Relaxed crystal structures

Sc9O5Te5 (P4/n), relaxed in r2SCAN+rVV10:
{"group": "P4/n", "origin": 2, "cell": {"a": 9.238, "c": 8.312}, "sites": [["Sc", "2c", 0.25, 0.25, 0.1751], ["Sc", "8g", 0.0282, 0.1663, 0.4977], ["Sc", "8g", 0.0345, 0.643, 0.1621], ["Te", "2c", 0.25, 0.25, 0.8282], ["Te", "8g", 0.0578, 0.6599, 0.809], ["O", "2c", 0.25, 0.25, 0.4417], ["O", "8g", 0.0239, 0.6316, 0.4174]]}

Y9Sb5O5 (P4/n), relaxed in r2SCAN+rVV10:
{"group": "P4/n", "origin": 2, "cell": {"a": 9.817, "c": 8.821}, "sites": [["Y", "2c", 0.25, 0.25, 0.1718], ["Y", "8g", 0.0238, 0.1675, 0.5018], ["Y", "8g", 0.0449, 0.646, 0.1582], ["Sb", "2c", 0.25, 0.25, 0.8184], ["Sb", "8g", 0.0543, 0.6542, 0.8019], ["O", "2c", 0.25, 0.25, 0.4358], ["O", "8g", 0.0245, 0.6298, 0.4136]]}
